Relaxed structures from a DFT study of Si on Zr's site in a stack of orthorhombic Hf0.5Zr0.5O2 between TiN(111) electrodes

They can include metastable forms and reference structures, such as a clean host or a free molecule. Learned potentials proposed many of the starting structures, and made any amorphous part.

A periodic cell (Hf36N60O144Ti80Zr36, net moment 1.5 μB), relaxed in r2SCAN:
356
Lattice="15.1531 0 0 0 10.5307 0 -2.4378 1.1262 24.9902" pbc="T T T"
Ti 1.197 2.779 0.02
Ti 10.238 2.778 0.018
Ti 4.167 2.862 0.023
Ti 1.201 8.046 0.024
Ti 4.183 8.125 0.02
Ti 10.332 8.107 -0.001
Ti 2.77 0.19 0.065
Ti 2.763 5.452 0.061
N 7.266 1.107 1.045
N 11.813 3.677 1.05
N 10.31 6.316 0.994
N 1.21 1.046 1.12
N 10.346 1.039 1.074
N 4.247 1.099 1.116
N 13.351 1.062 1.074
N 2.695 3.699 1.13
N 5.738 3.739 1.07
N 8.774 3.72 1.061
N 14.836 3.686 1.08
N 1.212 6.312 1.122
N 13.335 6.311 1.058
N 4.241 6.36 1.122
N 7.263 6.363 1.068
N 11.842 8.929 1.086
N 2.7 8.961 1.137
N 5.743 8.994 1.09
N 8.786 8.959 1.063
N 14.853 8.954 1.104
Ti 8.765 1.957 2.248
Ti 10.303 4.594 2.23
Ti 8.779 7.204 2.223
Ti 11.836 1.946 2.25
Ti 14.838 1.932 2.292
Ti 2.713 1.971 2.323
Ti 5.74 1.971 2.265
Ti 1.218 4.572 2.311
Ti 4.232 4.598 2.319
Ti 7.271 4.578 2.263
Ti 13.342 4.556 2.252
Ti 2.717 7.225 2.337
Ti 5.754 7.242 2.275
Ti 11.822 7.205 2.253
Ti 14.842 7.188 2.306
Ti 1.202 9.839 2.307
Ti 13.348 9.817 2.273
Ti 4.244 9.861 2.318
Ti 7.274 9.851 2.254
Ti 10.314 9.855 2.275
N -0.307 0.185 3.539
N 5.745 0.216 3.511
N 8.789 0.198 3.471
N 11.837 0.179 3.499
N 7.261 2.846 3.485
N 10.305 2.829 3.478
N 13.333 2.818 3.509
N -0.307 5.449 3.535
N 11.82 5.449 3.486
N 5.749 5.48 3.519
N 8.785 5.471 3.477
N 7.269 8.097 3.498
N 10.312 8.074 3.479
N 13.339 8.073 3.517
N 2.718 0.187 3.559
N 1.202 2.824 3.554
N 4.23 2.831 3.556
N 2.719 5.454 3.569
N 1.204 8.086 3.56
N 4.237 8.089 3.557
Ti 7.264 1.082 4.679
Ti 10.315 1.086 4.678
Ti -0.322 3.707 4.745
Ti 8.8 3.714 4.71
Ti 11.812 3.704 4.73
Ti 7.265 6.336 4.729
Ti 10.296 6.338 4.713
Ti 8.791 8.934 4.668
Ti 13.312 1.038 4.764
Ti 1.212 1.06 4.8
Ti 4.221 1.067 4.784
Ti 2.728 3.722 4.822
Ti 5.746 3.716 4.755
Ti 1.222 6.327 4.817
Ti 4.227 6.321 4.813
Ti 13.311 6.314 4.758
Ti 11.828 8.94 4.753
Ti -0.307 8.966 4.777
Ti 2.723 8.97 4.817
Ti 5.755 8.982 4.788
N 5.783 1.971 5.949
N 8.782 1.985 5.862
N 11.812 1.964 5.901
N 10.309 4.545 5.916
N 7.281 4.585 5.9
N 13.287 4.595 5.949
N 8.793 7.241 5.902
N 11.82 7.213 5.936
N 10.34 9.792 5.875
N 7.271 9.887 5.864
N -0.342 1.946 5.955
N 2.729 1.928 5.997
N 1.194 4.58 5.985
N 4.255 4.573 6.019
N -0.339 7.21 5.974
N 2.733 7.185 6.001
N 5.762 7.25 5.995
N 1.193 9.848 5.989
N 4.266 9.844 5.957
N 13.288 9.853 5.965
Ti 8.82 10.758 6.804
Ti 13.336 2.865 7.043
Ti 5.837 5.451 7.04
Ti 8.792 5.473 7.005
Ti 11.737 5.498 7.026
Ti 7.361 8.179 7.034
Ti 10.309 2.737 7.053
Ti 1.158 2.832 7.105
Ti 7.337 2.913 7.08
Ti -0.375 5.441 7.08
Ti 10.341 8.019 7.073
Ti 1.193 8.074 7.123
Ti 4.25 8.106 7.131
Ti 13.336 8.158 7.104
Ti -0.379 10.717 7.085
Ti 2.772 10.675 7.133
Ti 5.781 10.8 7.07
Ti 11.756 10.789 7.054
Ti 4.302 2.812 7.151
Ti 2.712 5.394 7.201
O 5.912 3.725 8.224
O 7.355 6.382 8.193
O 10.006 0.936 8.313
O 1.266 1.131 8.306
O 8.867 3.713 8.275
O 10.255 6.164 8.341
O -0.421 8.839 8.345
O 4.278 1.105 8.434
O -0.532 3.521 8.404
O 1.181 6.402 8.366
O 8.959 8.892 8.501
O 4.557 7.974 9.076
Zr 7.993 10.899 9.312
Zr 10.768 9.757 9.423
Zr 2.669 2.278 9.543
Zr 0.672 4.758 9.571
Zr 0.736 10.032 9.566
Zr 10.225 4.426 9.671
Zr 2.707 7.452 9.698
Zr 4.979 9.879 9.702
Zr 13.103 1.7 9.782
Zr 5.018 4.415 9.938
Zr 12.977 6.984 9.893
Zr 7.74 7.431 9.91
O 11.654 3.143 10.617
O 6.557 0.598 10.785
O 11.724 0.557 10.802
O 11.618 5.736 10.8
O 6.497 5.943 10.764
O 11.545 8.363 10.766
O 1.335 3.292 10.95
O 6.472 3.293 10.901
O 9.049 5.784 10.929
O 6.318 8.538 10.949
O 1.742 0.754 10.992
O -0.897 5.548 11.046
O 1.682 5.983 11.03
O 1.25 8.555 10.961
O -0.833 10.79 11.074
O 3.932 2.93 11.162
O 9.177 3.227 11.221
O 9.191 10.866 11.204
O 13.975 2.8 11.413
O 13.909 8.062 11.411
O 8.873 8.209 11.514
O 4.25 5.443 11.627
O 3.665 8.023 11.62
O 4.284 10.724 11.589
Hf 10.422 1.813 11.982
Hf 12.8 4.362 12.019
Hf 7.689 4.481 11.985
Hf 5.468 1.825 12.073
Hf 10.436 7.045 12.073
Hf 12.812 9.683 12.073
Hf 7.654 9.764 12.125
Hf 0.41 1.79 12.181
Hf 2.617 4.446 12.204
Hf 0.383 7.086 12.2
Hf 5.349 7.092 12.177
Hf 2.655 9.714 12.18
O 11.813 0.612 13.301
O 11.431 3.241 13.256
O 6.785 5.91 13.336
O 11.804 5.859 13.299
O 11.405 8.516 13.294
O 6.777 0.68 13.369
O 6.387 3.28 13.372
O 6.343 8.553 13.42
O 1.334 3.178 13.459
O 1.671 5.817 13.489
O 1.296 8.461 13.479
O 1.673 11.088 13.485
O 9.443 1.365 13.81
O 8.751 3.991 13.825
O 9.436 6.588 13.845
O -0.702 1.271 13.892
O -1.35 3.958 13.855
O -0.711 6.545 13.905
O 13.79 9.229 13.869
O 4.419 1.391 13.957
O 3.686 3.952 13.95
O 8.712 9.279 13.963
O 4.44 6.637 14.069
O 3.64 9.27 14.052
Zr 7.762 2.228 14.622
Zr 12.787 2.187 14.589
Zr 5.396 4.827 14.634
Zr 10.424 4.81 14.601
Zr 7.744 7.482 14.633
Zr 12.777 7.453 14.612
Zr 10.427 10.115 14.601
Zr 2.734 2.164 14.733
Zr 0.294 4.791 14.741
Zr 2.715 7.459 14.732
Zr 0.31 10.063 14.733
Zr 5.361 10.124 14.654
O 6.775 0.832 15.929
O 11.801 0.825 15.887
O 11.432 3.444 15.871
O 6.399 3.467 15.923
O 6.784 6.082 15.919
O 11.801 6.085 15.886
O 6.373 8.731 15.944
O 11.416 8.718 15.882
O 1.677 0.835 16.005
O 1.333 3.467 16.014
O 1.681 6.107 16.005
O 1.318 8.73 16.027
O -1.321 2.789 16.397
O 8.79 2.801 16.408
O 9.432 5.403 16.419
O -1.335 8.047 16.409
O 8.76 8.04 16.444
O 9.422 10.687 16.423
O 3.723 2.779 16.485
O -0.708 5.425 16.482
O 4.386 5.384 16.467
O 3.701 8.039 16.512
O -0.712 10.69 16.481
O 4.366 10.68 16.46
Hf 5.404 7.146 17.143
Hf 10.436 7.141 17.145
Hf 0.324 1.886 17.237
Hf 5.415 1.887 17.158
Hf 10.437 1.875 17.151
Hf 2.709 4.521 17.222
Hf 7.756 4.513 17.173
Hf 12.771 4.501 17.151
Hf 0.326 7.152 17.242
Hf 2.703 9.781 17.227
Hf 7.745 9.78 17.168
Hf 12.769 9.768 17.155
O 6.412 3.234 18.447
O 11.42 3.265 18.442
O 11.788 5.889 18.436
O 11.416 8.522 18.445
O 11.785 11.153 18.441
O 1.666 5.828 18.514
O 6.757 5.876 18.47
O 6.388 8.502 18.475
O 1.666 11.096 18.512
O 6.754 11.14 18.489
O 1.341 3.196 18.56
O 1.341 8.463 18.564
O 4.379 1.362 18.877
O 9.413 1.376 18.919
O -1.35 3.979 18.901
O 4.374 6.63 18.862
O 9.411 6.621 18.911
O -1.353 9.245 18.905
O 8.745 9.262 18.945
O -0.7 1.345 18.996
O 3.715 3.968 18.956
O 8.749 3.986 18.97
O -0.699 6.611 19
O 3.71 9.248 18.969
Zr 12.79 2.238 19.707
Zr 5.368 4.855 19.685
Zr 10.412 4.878 19.7
Zr 7.749 7.464 19.719
Zr 12.785 7.505 19.712
Zr 5.358 10.129 19.717
Zr 10.406 10.136 19.706
Zr 2.762 2.168 19.762
Zr 7.749 2.207 19.751
Zr 0.293 4.811 19.765
Zr 2.769 7.433 19.761
Zr 0.294 10.075 19.764
O 6.343 3.527 21.01
O 1.624 6.19 21.049
O 11.809 6.155 21.04
O 1.62 11.457 21.04
O 11.344 3.524 21.082
O 6.704 6.13 21.124
O 6.338 8.773 21.096
O 11.365 8.797 21.083
O 6.686 11.412 21.133
O 11.834 11.429 21.051
O 1.332 3.564 21.187
O 4.152 5.698 21.192
O 1.321 8.824 21.184
O 4.149 10.969 21.225
O -1.321 2.962 21.388
O 3.768 3.013 21.437
O 9.342 5.579 21.413
O -1.319 8.225 21.392
O 8.825 8.171 21.363
O 3.761 8.267 21.437
O 9.374 10.872 21.389
O 8.763 2.89 21.493
O -0.785 5.507 21.471
O -0.776 10.768 21.476
Hf 7.823 9.791 22.133
Hf 0.199 1.921 22.166
Hf 5.284 2.006 22.238
Hf 10.413 1.975 22.235
Hf 7.796 4.575 22.185
Hf 2.753 4.671 22.194
Hf 0.195 7.182 22.172
Hf 5.276 7.219 22.222
Hf 10.383 7.22 22.241
Hf 2.74 9.917 22.188
Hf 12.734 4.636 22.274
Hf 12.741 9.895 22.269
O 6.424 3.078 23.637
O 12.301 3.063 23.647
O 11.125 5.664 23.584
O 11.063 10.938 23.596
O 4.765 5.726 23.66
O 1.722 5.752 23.682
O 12.338 8.335 23.659
O 1.714 11.027 23.671
O 4.878 11.082 23.697
O 0.305 3.074 23.825
O 0.318 8.345 23.828
O 7.868 11.009 23.773
Ti 12.434 1.32 24.935
Ti 10.875 3.94 24.912
Ti 4.827 4.041 24.904
Ti 9.41 6.522 24.917
Ti 6.29 6.596 24.942
Ti 12.448 6.591 24.926
Ti 10.939 9.206 24.934
Ti 4.782 9.307 24.909
Ti 9.435 1.22 24.976
Ti 3.314 1.318 24.979
Ti 6.404 1.295 24.984
Ti 3.327 6.619 24.962
